Relaxed structures from a DFT study of a Si dangling bond (backed by three Si) near the interface of Al2O3 on Si(001)

They can include metastable forms and reference structures, such as a clean host or a free molecule. Learned potentials proposed many of the starting structures, and made any amorphous part.

A reaction's end (Al54FH4O93Si104, net moment 1 μB), relaxed in r2SCAN:
256
Lattice="10.8885 0 0 0 10.8885 0 0.0498 0.3116 31.9149" pbc="T T T"
O 1.444 4.241 0.041
O 4.032 7.096 0.107
Si 8.365 2.581 0.544
Si 0.232 5.294 0.524
Si 5.104 5.922 0.528
Si 6.003 10.429 0.49
Si 7.736 8.763 0.636
Si 10.694 0.443 0.676
Si 2.559 3.187 0.691
Si 3.039 8.257 0.713
Si 6.864 1.338 1.837
Si 1.379 6.962 1.803
Si 6.804 6.974 1.837
Si 9.56 4.166 1.873
Si 9.494 9.698 1.878
Si 1.43 1.549 1.956
Si 4.104 4.34 1.976
Si 4.311 9.68 1.998
Si 5.515 2.841 3.149
Si 2.842 0.157 3.232
Si 8.204 5.592 3.162
Si 0.035 8.316 3.171
Si 8.207 0.139 3.344
Si 0.006 2.858 3.319
Si 2.708 5.661 3.305
Si 5.543 8.27 3.37
Si 6.857 4.218 4.543
Si 4.157 1.54 4.598
Si 1.384 4.25 4.639
Si 9.559 6.959 4.561
Si 1.42 9.674 4.55
Si 9.566 1.502 4.679
Si 4.107 6.959 4.669
Si 6.883 9.645 4.704
Si 5.494 5.563 5.947
Si 0.074 0.129 5.96
Si 5.493 0.161 5.989
Si 2.772 2.88 5.964
Si 8.196 2.892 5.98
Si 0.025 5.615 5.972
Si 2.753 8.336 5.98
Si 8.249 8.287 6.012
Si 1.416 1.503 7.328
Si 4.136 4.229 7.324
Si 9.565 4.247 7.34
Si 6.85 6.924 7.334
Si 1.404 6.965 7.343
Si 4.118 9.684 7.343
Si 9.614 9.671 7.339
Si 6.855 1.52 7.356
Si 2.757 0.143 8.703
Si 8.245 0.147 8.692
Si 0.04 2.863 8.688
Si 5.48 2.885 8.697
Si 2.783 5.59 8.687
Si 8.214 5.593 8.711
Si 0.065 8.331 8.709
Si 5.491 8.308 8.688
Si 4.124 1.506 10.032
Si 1.411 4.223 10.039
Si 9.576 6.988 10.046
Si 6.88 9.666 10.041
Si 9.583 1.504 10.093
Si 6.854 4.23 10.061
Si 4.142 6.943 10.069
Si 1.403 9.682 10.096
Si 5.529 0.177 11.356
Si 2.748 2.828 11.396
Si 8.181 2.857 11.433
Si 0.05 5.621 11.364
Si 5.546 5.612 11.437
Si 2.769 8.303 11.422
Si 8.23 8.32 11.446
Si 0.038 0.135 11.489
Si 4.174 4.167 12.678
Si 9.537 4.301 12.693
Si 4.207 9.679 12.675
Si 1.403 1.506 12.841
Si 6.83 1.484 12.827
Si 1.387 6.943 12.777
Si 6.92 6.959 12.854
Si 9.529 9.687 12.877
Si 10.84 2.964 14.037
Si 2.827 5.514 13.966
Si 5.564 8.428 14.094
Si 2.916 10.997 14.082
Si 5.465 2.869 14.159
Si 8.275 5.562 14.232
Si 10.869 8.243 14.189
Si 8.138 0.16 14.277
Si 4.221 6.91 15.19
Si 1.444 4.217 15.33
Si 1.443 9.672 15.327
Si 9.426 1.738 15.493
Si 6.828 4.193 15.548
Si 4.13 1.496 15.57
Si 9.585 6.926 15.707
Si 6.768 9.688 15.732
Si 0.452 0.735 16.184
Si 2.173 2.333 16.514
Si 2.764 8.021 16.549
Si 5.699 5.894 16.648
Si 0.519 5.794 16.748
H 1.566 9.585 16.872
Si 7.965 8.1 17.043
Si 5.594 0.436 17.11
Si 7.925 2.747 17.064
O 1.588 7.009 17.108
O 6.839 6.908 17.312
O 6.966 1.383 17.532
H 4.869 5.367 17.747
O 3.644 8.654 17.725
F 0.211 0.385 17.814
O 2.108 2.314 18.174
O 0.45 5.032 18.194
O 8.528 8.757 18.399
O 8.28 3.368 18.486
O 5.17 0.38 18.736
Al 1.55 0.783 19.246
Al 1.054 3.592 19.248
O 1.698 9.933 19.332
Al 7.013 0.886 19.434
Al 3.678 8.328 19.433
O 8.772 0.621 19.634
O 2.497 4.622 19.594
O 5.4 7.639 19.603
O 0.363 2.037 19.763
O 5.423 4.711 19.822
Al 1.164 6.018 19.755
O 7.913 5.633 19.861
Al 8.661 9.638 19.941
Al 6.248 6.185 20.019
O 2.264 7.425 19.995
O 10.704 7.195 20.098
Al 7.611 3.796 20.158
O 6.566 2.307 20.317
O 6.907 10.156 20.305
Al 4.39 0.232 20.416
Al 0.892 8.744 20.367
O 2.853 1.084 20.474
Al 3.909 4.424 20.571
O 0.26 4.666 20.561
Al 9.818 1.609 20.657
Al 9.128 6.632 20.707
O 4.264 9.423 20.703
O 10.226 9.652 20.765
Al 5.989 8.736 20.962
O 8.115 8.123 21.085
O 9.058 3.144 21.174
O 4.119 3.033 21.632
O 6.117 6.627 21.779
O 5.226 0.731 21.911
Al 2.767 1.925 22.03
O 3.411 5.497 21.996
O 10.572 0.928 22.083
Al 5.838 2.5 22.069
O 6.917 4.063 22.055
Al 10.441 4.429 22.143
O 1.387 9.188 22.121
O 9.085 5.69 22.236
O 1.495 3.138 22.382
Al 10.658 10.027 22.514
Al 4.66 6.468 22.738
O 6.218 9.142 22.73
O 7.361 1.673 22.905
Al 8.202 8.45 22.884
Al 6.668 10.934 22.908
Al 8.316 3.125 22.977
Al 2.176 4.656 22.976
O 0.722 5.618 23.042
Al 7.222 5.583 23.093
O 9.997 8.308 23.167
O 2.156 0.909 23.318
O 3.99 7.96 23.263
O 8.352 10.219 23.26
Al 2.434 8.754 23.418
Al 0.414 1.819 23.521
O 10.059 3.18 23.46
Al 10.902 6.994 23.941
O 5.291 2.733 23.967
O 5.486 5.575 23.981
O 7.656 7.154 23.957
O 7.939 4.353 24.311
Al 4.983 9.18 24.273
O 10.775 10.789 24.261
O 2.991 4.134 24.428
O 5.735 10.829 24.498
O 1.467 7.832 24.583
Al 4.755 4.21 24.704
O 3.204 9.767 24.707
Al 9.149 10.474 24.841
Al 2.132 0.436 25.071
Al 5.068 1.422 25.085
O 1.029 2.057 25.3
O 10.254 6.156 25.352
Al 8.869 5.063 25.588
Al 7.401 7.681 25.645
O 5.712 8.294 25.645
O 3.436 1.57 25.685
O 8.563 9.041 25.708
Al 2.316 3.152 25.847
O 8.564 0.607 26.183
Al 1.997 8.435 26.206
O 7.723 6.101 26.445
O 1.445 10.216 26.441
O 4.501 4.346 26.483
O 5.871 2.011 26.561
O 1.851 4.906 26.561
O 9.871 4.225 26.808
O 3.471 7.438 26.758
Al 0.28 5.743 26.91
Al 3.398 5.704 27.059
Al 7.356 1.37 27.169
O 0.796 7.517 27.187
Al 5.189 8.114 27.417
Al 8.232 9.752 27.367
O 2.742 2.888 27.726
Al 4.73 2.866 27.677
O 7.247 8.292 27.683
Al 0.413 10.862 27.74
Al 9.672 2.978 27.989
O 9.941 9.725 27.965
O 7.961 2.649 28.169
Al 7.614 6.591 28.172
O 7.054 10.889 28.214
O 10.619 1.521 28.33
O 5.654 6.543 28.261
O 4.68 9.427 28.38
O 9.431 6.894 28.541
Al 10.643 8.132 28.49
O 0.51 5.228 28.679
O 4.434 1.355 28.777
Al 1.905 4.197 28.848
O 3.319 5.278 28.841
Al 2.705 1.543 28.946
O 1.8 10.942 28.933
O 5.603 3.776 28.956
Al 5.456 10.755 29.117
O 7.958 5.223 29.292
Al 5.002 5.399 29.414
Al 7.286 3.634 29.526
Al 9.81 5.41 29.617
O 9.9 3.513 29.68
O 1.645 2.7 29.883
O 0.572 8.579 29.892
Al 10.853 2.078 30.173
Al 1.406 9.944 30.375
O 5.708 10.916 30.837
O 0.396 0.433 31.028
O 5.526 5.558 31.032
O 7.532 3.159 31.152
O 10.289 6.013 31.168
H 8.205 8.697 31.166
H 3.422 2.873 31.526
O 2.626 9.625 31.503
O 9.785 1.989 31.882

A reaction's end (Al54FH4O93Si104, net moment 1 μB), relaxed in HSE06:
256
Lattice="10.8885 0 0 0 10.8885 0 0.0498 0.3116 31.9149" pbc="T T T"
O 1.438 4.233 0.076
O 4.03 7.09 0.128
Si 0.231 5.291 0.543
Si 5.106 5.921 0.538
Si 6.006 10.427 0.507
Si 8.375 2.58 0.559
Si 10.701 0.455 0.691
Si 2.554 3.187 0.724
Si 3.035 8.246 0.729
Si 7.738 8.77 0.667
Si 1.381 6.956 1.825
Si 6.873 1.336 1.85
Si 9.561 4.167 1.893
Si 6.802 6.976 1.853
Si 9.5 9.708 1.899
Si 1.428 1.554 1.987
Si 4.112 4.341 1.992
Si 4.309 9.678 2.005
Si 2.85 0.16 3.248
Si 5.526 2.842 3.161
Si 8.206 5.598 3.177
Si 0.041 8.322 3.186
Si 0.009 2.865 3.342
Si 2.717 5.662 3.323
Si 8.215 0.145 3.361
Si 5.545 8.276 3.382
Si 4.167 1.544 4.609
Si 6.865 4.221 4.556
Si 9.566 6.965 4.572
Si 1.429 9.678 4.563
Si 9.573 1.508 4.7
Si 1.393 4.254 4.657
Si 4.114 6.965 4.686
Si 6.89 9.648 4.715
Si 0.088 0.134 5.974
Si 5.504 0.168 5.998
Si 2.785 2.884 5.977
Si 8.205 2.901 5.993
Si 0.034 5.625 5.983
Si 5.505 5.568 5.958
Si 2.762 8.347 5.993
Si 8.258 8.293 6.023
Si 1.431 1.507 7.342
Si 4.15 4.234 7.335
Si 6.863 6.928 7.344
Si 9.627 9.675 7.349
Si 6.867 1.528 7.363
Si 9.575 4.256 7.35
Si 1.414 6.977 7.35
Si 4.13 9.694 7.353
Si 2.778 0.153 8.72
Si 8.261 0.157 8.694
Si 0.054 2.873 8.692
Si 5.499 2.893 8.707
Si 2.798 5.605 8.685
Si 8.227 5.6 8.725
Si 0.077 8.336 8.723
Si 5.505 8.316 8.691
Si 4.149 1.52 10.049
Si 1.429 4.241 10.03
Si 6.898 9.674 10.036
Si 9.595 1.518 10.095
Si 6.871 4.236 10.078
Si 4.157 6.952 10.073
Si 9.591 6.989 10.062
Si 1.42 9.689 10.103
Si 5.563 0.183 11.364
Si 2.771 2.865 11.387
Si 0.071 5.616 11.373
Si 5.558 5.622 11.446
Si 2.789 8.307 11.428
Si 8.24 8.334 11.444
Si 0.06 0.159 11.481
Si 8.201 2.866 11.452
Si 4.184 4.192 12.702
Si 9.573 4.292 12.72
Si 4.228 9.695 12.671
Si 1.437 1.541 12.814
Si 1.404 6.941 12.781
Si 6.86 1.487 12.851
Si 6.932 6.972 12.854
Si 9.549 9.702 12.854
Si 2.914 0.146 14.038
Si 2.843 5.537 14.016
Si 10.886 2.949 14.075
Si 5.565 8.428 14.105
Si 5.47 2.867 14.171
Si 8.306 5.583 14.223
Si 0.023 8.297 14.158
Si 8.2 0.17 14.297
Si 4.193 6.971 15.269
Si 1.514 9.701 15.302
Si 1.47 4.207 15.375
Si 6.874 4.185 15.521
Si 4.113 1.494 15.576
Si 9.578 1.661 15.554
Si 9.616 6.971 15.677
Si 6.808 9.687 15.717
Si 0.466 0.492 16.485
Si 2.143 2.276 16.565
Si 5.722 5.873 16.627
Si 2.7 8.154 16.584
Si 0.535 5.841 16.734
Si 7.992 2.716 17.035
Si 7.977 8.087 17.045
Si 5.626 0.436 17.065
O 1.58 7.059 17.136
O 6.864 6.885 17.278
O 6.992 1.379 17.509
F 10.418 10.365 17.493
H 4.937 5.318 17.747
O 3.515 8.767 17.835
O 2.249 2.523 18.225
O 0.428 5.108 18.204
O 8.298 3.328 18.479
O 8.455 8.671 18.468
H 0.658 9.923 18.532
O 5.222 0.361 18.711
Al 1.658 0.977 19.122
Al 1.054 3.675 19.204
O 1.294 10.066 19.263
Al 7.022 0.882 19.395
Al 3.744 8.22 19.447
O 8.768 0.584 19.634
O 0.335 2.068 19.593
O 2.479 4.738 19.619
O 5.425 7.587 19.593
O 5.389 4.68 19.826
Al 1.14 6.052 19.753
O 7.9 5.591 19.863
Al 6.239 6.125 20.032
O 2.203 7.521 20.011
Al 8.612 9.619 19.951
Al 7.633 3.753 20.133
O 10.668 7.185 20.148
O 6.572 2.284 20.309
O 6.88 10.16 20.349
O 2.87 0.958 20.431
Al 4.469 11.064 20.381
Al 0.799 8.7 20.48
Al 9.848 1.603 20.59
Al 3.882 4.414 20.573
O 0.254 4.664 20.559
Al 9.08 6.615 20.711
O 4.272 9.373 20.68
O 10.138 9.589 20.834
Al 6.022 8.674 20.983
O 8.051 8.089 21.11
O 9.066 3.116 21.152
O 4.1 2.984 21.576
O 6.087 6.61 21.779
O 5.197 0.717 21.91
O 10.634 0.925 22
Al 2.791 1.841 22.002
Al 5.832 2.485 22.046
O 6.919 4.04 22.049
O 3.411 5.466 22.02
Al 10.418 4.421 22.128
O 1.359 9.216 22.133
O 9.066 5.673 22.233
O 1.531 3.077 22.357
Al 10.596 10.05 22.534
O 6.202 9.121 22.747
Al 4.646 6.452 22.76
O 7.347 1.653 22.894
Al 8.205 8.424 22.906
Al 6.653 10.913 22.878
Al 8.315 3.099 22.956
Al 2.164 4.607 22.966
O 0.714 5.581 23.042
Al 7.217 5.553 23.102
O 9.994 8.285 23.193
O 8.353 10.205 23.225
O 2.17 0.851 23.306
O 3.971 7.953 23.258
O 10.065 3.147 23.422
Al 2.424 8.764 23.423
Al 0.429 1.793 23.488
O 5.277 2.726 23.945
Al 10.906 6.967 23.95
O 5.486 5.554 23.985
O 7.644 7.128 23.963
O 10.708 10.845 24.228
O 7.957 4.328 24.303
Al 4.981 9.169 24.275
O 2.979 4.13 24.432
O 5.732 10.821 24.482
O 1.463 7.827 24.574
Al 4.742 4.192 24.7
O 3.204 9.747 24.723
Al 9.102 10.491 24.83
Al 2.159 0.441 25.075
Al 5.088 1.42 25.074
O 1.06 2.045 25.267
O 10.262 6.128 25.356
Al 8.872 5.044 25.59
O 5.7 8.279 25.646
O 3.458 1.565 25.675
Al 7.389 7.667 25.653
O 8.529 9.048 25.676
Al 2.331 3.14 25.846
O 8.531 0.599 26.185
Al 1.996 8.429 26.2
O 7.728 6.085 26.44
O 1.435 10.218 26.425
O 4.495 4.334 26.476
O 5.877 2.013 26.556
O 1.851 4.883 26.586
O 9.867 4.206 26.812
O 3.465 7.427 26.759
Al 0.276 5.731 26.921
Al 3.401 5.693 27.062
Al 7.347 1.364 27.191
O 0.794 7.51 27.175
Al 8.22 9.751 27.345
Al 5.186 8.102 27.42
O 2.758 2.869 27.716
Al 4.736 2.859 27.68
O 7.256 8.273 27.657
Al 0.414 10.851 27.747
O 9.932 9.717 27.924
Al 9.671 2.97 28.005
O 7.961 2.636 28.188
Al 7.622 6.576 28.165
O 7.05 10.874 28.217
O 10.619 1.512 28.334
O 5.66 6.534 28.259
O 4.697 9.412 28.39
O 9.438 6.88 28.531
Al 10.634 8.132 28.469
O 0.512 5.223 28.68
O 4.441 1.346 28.78
Al 1.91 4.189 28.817
O 3.328 5.264 28.834
Al 2.712 1.54 28.948
O 1.804 10.943 28.932
O 5.611 3.773 28.956
Al 5.459 10.741 29.136
O 7.969 5.217 29.29
Al 5.008 5.395 29.418
Al 7.292 3.633 29.543
Al 9.82 5.405 29.626
O 9.909 3.508 29.684
O 1.655 2.704 29.865
O 0.55 8.618 29.857
Al 10.868 2.08 30.182
Al 1.404 9.95 30.382
O 5.716 10.908 30.85
O 0.415 0.449 31.044
O 5.52 5.566 31.035
O 7.547 3.169 31.166
O 10.305 6.005 31.173
H 8.214 8.704 31.202
H 3.396 2.864 31.55
O 2.608 9.594 31.509
O 9.796 1.995 31.891

A reaction's end (Al54FH4O93Si104, net moment 1 μB), relaxed in HSE06 under constraints:
256
Lattice="10.8885 0 0 0 10.8885 0 0.0498 0.3116 31.9149" pbc="T T T"
O 1.436 4.237 0.083
O 4.028 7.096 0.131
Si 0.229 5.295 0.545
Si 5.104 5.927 0.538
Si 6.006 10.431 0.507
Si 8.374 2.586 0.558
Si 10.7 0.462 0.687
Si 2.553 3.19 0.725
Si 3.032 8.252 0.73
Si 7.739 8.773 0.668
Si 6.874 1.34 1.85
Si 1.381 6.96 1.827
Si 9.56 4.171 1.894
Si 6.802 6.98 1.854
Si 9.501 9.712 1.897
Si 1.428 1.557 1.988
Si 4.112 4.344 1.991
Si 4.309 9.682 2.006
Si 2.849 0.163 3.248
Si 5.526 2.845 3.161
Si 8.206 5.601 3.178
Si 0.041 8.326 3.186
Si 0.008 2.868 3.343
Si 2.718 5.664 3.323
Si 8.216 0.148 3.36
Si 5.545 8.278 3.382
Si 4.168 1.546 4.609
Si 6.865 4.222 4.557
Si 9.566 6.967 4.573
Si 1.43 9.68 4.564
Si 9.574 1.509 4.701
Si 1.394 4.255 4.657
Si 4.116 6.966 4.685
Si 6.891 9.65 4.714
Si 0.089 0.135 5.976
Si 5.506 0.169 5.998
Si 2.787 2.885 5.977
Si 8.206 2.902 5.993
Si 0.035 5.626 5.982
Si 5.506 5.569 5.959
Si 2.763 8.347 5.992
Si 8.259 8.294 6.023
Si 1.434 1.508 7.342
Si 4.152 4.235 7.336
Si 9.578 4.255 7.35
Si 6.864 6.928 7.344
Si 6.868 1.527 7.364
Si 1.417 6.975 7.35
Si 4.132 9.694 7.352
Si 9.628 9.674 7.35
Si 2.78 0.153 8.719
Si 8.264 0.157 8.695
Si 0.057 2.874 8.692
Si 5.502 2.893 8.708
Si 2.801 5.604 8.689
Si 8.23 5.599 8.723
Si 0.079 8.332 8.722
Si 5.505 8.315 8.691
Si 4.151 1.519 10.048
Si 1.431 4.24 10.035
Si 6.9 9.671 10.035
Si 9.6 1.517 10.094
Si 6.875 4.234 10.078
Si 4.16 6.951 10.075
Si 9.596 6.983 10.062
Si 1.421 9.687 10.099
Si 5.567 0.183 11.362
Si 2.771 2.859 11.39
Si 0.074 5.614 11.382
Si 5.565 5.621 11.447
Si 2.788 8.308 11.427
Si 8.244 8.329 11.439
Si 0.06 0.152 11.48
Si 8.212 2.867 11.451
Si 4.186 4.189 12.697
Si 9.58 4.286 12.734
Si 4.229 9.695 12.665
Si 1.44 1.524 12.817
Si 6.874 1.484 12.844
Si 1.401 6.951 12.787
Si 6.949 6.964 12.854
Si 9.551 9.694 12.853
Si 2.844 5.541 14.004
Si 10.88 2.917 14.091
Si 5.573 8.425 14.084
Si 2.905 11.008 14.051
Si 5.488 2.867 14.153
Si 8.327 5.589 14.243
Si 10.896 8.294 14.176
Si 8.194 0.148 14.296
Si 4.202 6.976 15.243
Si 1.494 9.677 15.343
Si 1.462 4.22 15.357
Si 6.877 4.184 15.513
Si 4.143 1.492 15.554
Si 9.543 1.632 15.585
Si 9.618 6.985 15.722
Si 6.79 9.677 15.711
Si 0.615 0.672 16.321
Si 2.233 2.359 16.567
Si 5.703 5.86 16.615
Si 2.723 8.134 16.591
Si 0.546 5.832 16.75
Si 5.622 0.428 17.077
Si 7.968 2.724 17.052
O 1.688 6.958 17.111
Si 7.938 8.088 17.059
O 6.839 6.868 17.273
O 6.976 1.385 17.51
F 10.816 9.099 17.591
H 4.899 5.297 17.719
O 3.552 8.761 17.819
O 2.233 2.445 18.237
O 0.422 5.089 18.21
H 0.562 9.609 18.253
O 8.273 3.349 18.484
O 8.303 8.725 18.484
O 5.224 0.352 18.722
Al 1.608 0.923 19.206
Al 1.054 3.667 19.225
O 1.292 10.094 19.215
Al 7.01 0.891 19.412
Al 3.739 8.242 19.448
O 8.762 0.594 19.6
O 0.312 2.075 19.598
O 2.484 4.723 19.605
O 5.425 7.61 19.601
O 5.395 4.702 19.82
Al 1.137 6.065 19.76
O 7.903 5.611 19.87
Al 6.243 6.15 20.035
O 2.203 7.529 19.983
Al 8.595 9.634 19.962
Al 7.614 3.774 20.145
O 10.667 7.199 20.147
O 6.557 2.296 20.313
Al 0.801 8.77 20.397
O 6.878 10.206 20.422
Al 4.451 11.079 20.398
O 2.87 0.993 20.461
Al 9.827 1.607 20.591
Al 3.886 4.431 20.572
O 0.269 4.67 20.575
Al 9.085 6.636 20.72
O 4.268 9.388 20.689
O 10.12 9.607 20.83
Al 6.015 8.691 20.997
O 9.052 3.124 21.149
O 8.04 8.103 21.117
O 4.107 3.017 21.594
O 6.082 6.619 21.784
O 5.168 0.739 21.931
O 10.627 0.932 21.995
Al 2.814 1.858 22.03
O 3.399 5.486 22.012
Al 5.827 2.5 22.058
O 6.915 4.054 22.051
Al 10.415 4.435 22.137
O 1.354 9.225 22.106
O 9.066 5.685 22.238
O 1.537 3.082 22.372
Al 10.605 10.049 22.521
Al 4.637 6.465 22.76
O 6.188 9.125 22.76
O 7.339 1.663 22.889
Al 8.199 8.438 22.912
Al 6.644 10.92 22.87
Al 8.311 3.107 22.956
Al 2.163 4.619 22.968
O 0.71 5.587 23.051
Al 7.212 5.567 23.104
O 9.987 8.298 23.194
O 8.336 10.216 23.235
O 2.169 0.855 23.313
O 3.96 7.964 23.258
O 10.061 3.154 23.419
Al 2.412 8.779 23.404
Al 0.428 1.799 23.483
Al 10.899 6.98 23.945
O 5.277 2.739 23.955
O 5.479 5.568 23.985
O 7.642 7.139 23.967
O 10.707 10.851 24.221
O 7.953 4.338 24.303
Al 4.972 9.177 24.279
O 2.979 4.146 24.436
O 5.722 10.83 24.483
O 1.455 7.841 24.563
Al 4.741 4.206 24.705
O 3.19 9.746 24.73
Al 9.102 10.498 24.827
Al 2.152 0.448 25.078
Al 5.084 1.428 25.077
O 1.054 2.054 25.268
O 10.259 6.141 25.355
Al 8.868 5.057 25.589
O 5.698 8.29 25.65
O 3.453 1.573 25.674
Al 7.387 7.68 25.655
O 8.532 9.055 25.681
Al 2.328 3.146 25.843
O 8.532 0.606 26.187
Al 1.999 8.445 26.184
O 7.725 6.096 26.443
O 1.429 10.231 26.427
O 4.498 4.347 26.48
O 5.874 2.02 26.559
O 1.849 4.888 26.596
O 9.865 4.219 26.811
O 3.463 7.437 26.757
Al 0.274 5.746 26.919
Al 3.401 5.705 27.062
Al 7.347 1.373 27.191
O 0.796 7.523 27.168
Al 8.222 9.762 27.347
Al 5.183 8.113 27.422
O 2.761 2.877 27.713
Al 4.736 2.87 27.682
O 7.255 8.286 27.66
Al 0.411 10.863 27.747
O 9.932 9.729 27.931
Al 9.669 2.983 28.003
O 7.96 2.647 28.188
Al 7.621 6.589 28.167
O 7.05 10.885 28.22
O 10.618 1.525 28.334
O 5.66 6.547 28.262
O 4.695 9.423 28.393
O 9.438 6.894 28.533
Al 10.638 8.143 28.465
O 0.509 5.237 28.68
O 4.441 1.357 28.785
Al 1.908 4.202 28.802
O 3.327 5.275 28.834
Al 2.712 1.551 28.947
O 1.803 10.955 28.933
O 5.612 3.784 28.959
Al 5.459 10.751 29.136
O 7.968 5.23 29.293
Al 5.006 5.405 29.418
Al 7.293 3.645 29.543
Al 9.82 5.418 29.625
O 9.907 3.519 29.684
O 1.654 2.719 29.86
O 0.555 8.623 29.856
Al 10.869 2.091 30.176
Al 1.405 9.959 30.379
O 5.716 10.914 30.852
O 0.416 0.459 31.041
O 5.518 5.573 31.035
O 7.545 3.179 31.167
O 10.303 6.011 31.177
H 8.214 8.706 31.202
O 2.603 9.603 31.514
H 3.392 2.865 31.55
O 9.795 2.002 31.891
